Relaxed structures: R3m GeTe(11-20) on P42/nmc HfO2(100)

3 cells of GeTe(11-20) on 4 of HfO2(100), with [1-100] along [010]; the film is strained by −1.5% and −4.2% in the plane and +1.5% along its normal. The learned potential PET-MAD placed the film on the substrate, for up to three pairs of terminations. DFT then relaxed up to 6 Å on each side of the interface, with the rest of the substrate held and the rest of the film rigid, and the same atoms of each slab alone.

The interface (33 Ge, 44 Hf, 88 O and 33 Te atoms), relaxed in r2SCAN+rVV10:
198
Lattice="7.1284 0 0 0 10.3046 0 0 0 56" pbc="T T F"
O 1.782 0.911 7.048
O 5.346 0.911 7.048
O 1.782 6.063 7.048
O 5.346 6.063 7.048
O 1.781 3.343 7.113
O 5.345 3.343 7.113
O 1.781 8.495 7.113
O 5.345 8.495 7.113
Hf -0.001 2.046 7.388
Hf 3.564 2.046 7.388
Hf -0.001 7.199 7.388
Hf 3.564 7.199 7.388
Hf 1.782 4.676 8.652
Hf 5.347 4.676 8.652
Hf 1.782 9.829 8.652
Hf 5.347 9.829 8.652
O 0.001 0.693 8.9
O 3.565 0.693 8.9
O 3.563 3.313 8.946
O 7.128 3.313 8.946
O 0.001 5.846 8.9
O 3.565 5.846 8.9
O 3.563 8.465 8.946
O 7.128 8.465 8.946
O 1.781 4.135 10.713
O 5.345 4.135 10.713
O 1.781 9.288 10.713
O 5.345 9.288 10.713
O 1.783 1.568 10.869
O 5.347 1.568 10.869
Hf 0.002 2.522 10.879
Hf 3.566 2.522 10.879
O 1.783 6.72 10.869
O 5.347 6.72 10.869
Hf 0.002 7.675 10.879
Hf 3.566 7.675 10.879
Hf 1.782 0 12.552
Hf 5.346 0 12.552
O 0 1.038 12.552
O 3.564 1.038 12.552
O 0 3.615 12.552
O 3.564 3.615 12.552
Hf 1.782 5.152 12.552
Hf 5.346 5.152 12.552
O 0 6.191 12.552
O 3.564 6.191 12.552
O 0 8.767 12.552
O 3.564 8.767 12.552
O 1.782 1.538 14.334
O 5.346 1.538 14.334
Hf 0 2.576 14.334
Hf 3.564 2.576 14.334
O 1.782 4.114 14.334
O 5.346 4.114 14.334
O 1.782 6.69 14.334
O 5.346 6.69 14.334
Hf 0 7.729 14.334
Hf 3.564 7.729 14.334
O 1.782 9.266 14.334
O 5.346 9.266 14.334
Hf 1.782 0 16.116
Hf 5.346 0 16.116
O 0 1.038 16.116
O 3.564 1.038 16.116
O 0 3.615 16.116
O 3.564 3.615 16.116
Hf 1.782 5.152 16.116
Hf 5.346 5.152 16.116
O 0 6.191 16.116
O 3.564 6.191 16.116
O 0 8.767 16.116
O 3.564 8.767 16.116
O 1.782 1.538 17.898
O 5.346 1.538 17.898
Hf 0 2.576 17.898
Hf 3.564 2.576 17.898
O 1.782 4.114 17.898
O 5.346 4.114 17.898
O 1.782 6.69 17.898
O 5.346 6.69 17.898
Hf 0 7.729 17.898
Hf 3.564 7.729 17.898
O 1.782 9.266 17.898
O 5.346 9.266 17.898
Hf 1.782 0 19.681
Hf 5.346 0 19.681
O 0 1.038 19.681
O 3.564 1.038 19.681
O 0 3.615 19.681
O 3.564 3.615 19.681
Hf 1.782 5.152 19.681
Hf 5.346 5.152 19.681
O 0 6.191 19.681
O 3.564 6.191 19.681
O 0 8.767 19.681
O 3.564 8.767 19.681
O 1.793 1.55 21.414
O 5.353 1.583 21.353
Hf 0.009 2.51 21.383
Hf 3.582 2.552 21.426
Hf 3.564 7.711 21.423
Hf 7.127 7.733 21.414
O 1.82 4.135 21.461
O 5.262 4.156 21.511
O 1.768 6.692 21.464
O 5.361 6.707 21.522
O 1.795 9.274 21.494
O 5.343 9.289 21.468
O 3.631 0.922 23.228
O 7.113 0.928 23.236
O 0.057 3.533 23.158
O 7.085 8.686 23.243
O 3.438 3.523 23.323
Hf 1.771 4.95 23.323
O 3.482 6.111 23.345
O 3.619 8.687 23.262
Hf 5.344 5.012 23.445
O 0.077 6.109 23.448
Hf 1.808 10.139 23.425
Hf 5.367 10.047 23.457
Hf 7.091 2.336 24.804
O 1.83 1.368 24.931
Hf 3.701 2.291 24.894
O 5.408 3.649 24.914
Hf 3.604 7.55 24.94
O 5.303 6.374 25.039
Hf 7.087 7.564 24.959
O 1.761 8.811 24.966
O 5.361 1.161 25.079
O 5.388 8.834 25.1
O 1.466 3.893 25.171
O 1.9 6.377 25.504
Ge 1.513 4.952 26.736
Te 3.825 3.548 27.673
Te 1.565 0.119 27.842
Ge 6.638 1.85 27.902
Te 6.462 7.071 27.929
Ge 4.157 8.39 27.88
Te 5.137 0.203 29.524
Ge 2.771 1.789 29.62
Ge 5.19 5.081 29.818
Te 2.803 7.052 29.787
Ge 0.557 8.703 29.769
Te 0.35 3.547 29.895
Te 6.269 6.948 31.95
Te 1.538 0.128 32.011
Ge 6.43 1.667 31.973
Te 3.902 3.544 31.965
Ge 3.977 8.434 31.983
Ge 1.632 5.038 32.067
Te 5.084 0.121 34.048
Ge 2.736 1.577 34.039
Te 0.332 3.556 34.048
Ge 5.112 5.012 34.039
Te 2.708 6.991 34.048
Ge 0.36 8.447 34.039
Te 1.52 0.121 36.168
Ge 6.3 1.577 36.159
Te 3.896 3.556 36.168
Ge 1.548 5.012 36.159
Te 6.272 6.991 36.168
Ge 3.924 8.447 36.159
Te 5.084 0.121 38.288
Ge 2.736 1.577 38.279
Te 0.332 3.556 38.288
Ge 5.112 5.012 38.279
Te 2.708 6.991 38.288
Ge 0.36 8.447 38.279
Te 1.52 0.121 40.408
Ge 6.3 1.577 40.399
Te 3.896 3.556 40.408
Ge 1.548 5.012 40.399
Te 6.272 6.991 40.408
Ge 3.924 8.447 40.399
Te 5.084 0.121 42.528
Ge 2.736 1.577 42.519
Te 0.332 3.556 42.528
Ge 5.112 5.012 42.519
Te 2.708 6.991 42.528
Ge 0.36 8.447 42.519
Ge 6.396 1.615 44.494
Ge 1.644 5.05 44.494
Ge 4.02 8.485 44.494
Te 1.525 0.119 44.595
Te 3.901 3.554 44.595
Te 6.277 6.989 44.595
Te 5.098 0.153 46.746
Te 0.345 3.588 46.746
Te 2.722 7.023 46.746
Ge 2.767 1.75 46.995
Ge 5.144 5.185 46.995
Ge 0.391 8.62 46.995
Ge 6.441 1.721 48.595
Ge 1.688 5.156 48.595
Ge 4.064 8.591 48.595
Te 1.512 0.165 48.911
Te 3.889 3.6 48.911
Te 6.265 7.035 48.911

The strained slab of R3m GeTe(11-20) alone (33 Ge and 33 Te atoms), relaxed in r2SCAN+rVV10:
66
Lattice="7.1284 0 0 0 10.3046 0 0 0 34.56" pbc="T T F"
Te 1.481 0.205 6.682
Te 3.856 3.641 6.684
Te 6.233 7.077 6.683
Ge 6.444 1.76 6.96
Ge 1.691 5.196 6.959
Ge 4.067 8.632 6.958
Ge 2.74 1.787 8.575
Ge 5.118 5.223 8.574
Ge 0.365 8.658 8.575
Te 5.071 0.213 8.807
Te 0.319 3.648 8.807
Te 2.695 7.084 8.806
Te 1.5 0.158 10.956
Te 3.877 3.593 10.955
Te 6.253 7.027 10.956
Ge 6.378 1.633 11.068
Ge 1.626 5.068 11.068
Ge 4.002 8.503 11.068
Te 5.051 0.162 13.041
Ge 2.703 1.618 13.032
Te 0.299 3.597 13.041
Ge 5.08 5.053 13.032
Te 2.675 7.032 13.041
Ge 0.327 8.488 13.032
Te 1.487 0.162 15.161
Ge 6.268 1.618 15.152
Te 3.863 3.597 15.161
Ge 1.515 5.053 15.152
Te 6.239 7.032 15.161
Ge 3.891 8.488 15.152
Te 5.051 0.162 17.281
Ge 2.703 1.618 17.272
Te 0.299 3.597 17.281
Ge 5.08 5.053 17.272
Te 2.675 7.032 17.281
Ge 0.327 8.488 17.272
Te 1.487 0.162 19.401
Ge 6.268 1.618 19.392
Te 3.863 3.597 19.401
Ge 1.515 5.053 19.392
Te 6.239 7.032 19.401
Ge 3.891 8.488 19.392
Te 5.051 0.162 21.521
Ge 2.703 1.618 21.512
Te 0.299 3.597 21.521
Ge 5.08 5.053 21.512
Te 2.675 7.032 21.521
Ge 0.327 8.488 21.512
Ge 6.364 1.656 23.488
Ge 1.611 5.09 23.488
Ge 3.988 8.525 23.488
Te 1.492 0.16 23.589
Te 3.868 3.595 23.589
Te 6.244 7.029 23.589
Te 5.065 0.194 25.74
Te 0.313 3.629 25.74
Te 2.689 7.064 25.74
Ge 2.735 1.791 25.989
Ge 5.111 5.226 25.989
Ge 0.359 8.661 25.989
Ge 6.408 1.762 27.588
Ge 1.656 5.197 27.588
Ge 4.032 8.632 27.588
Te 1.48 0.206 27.905
Te 3.856 3.641 27.905
Te 6.232 7.075 27.905
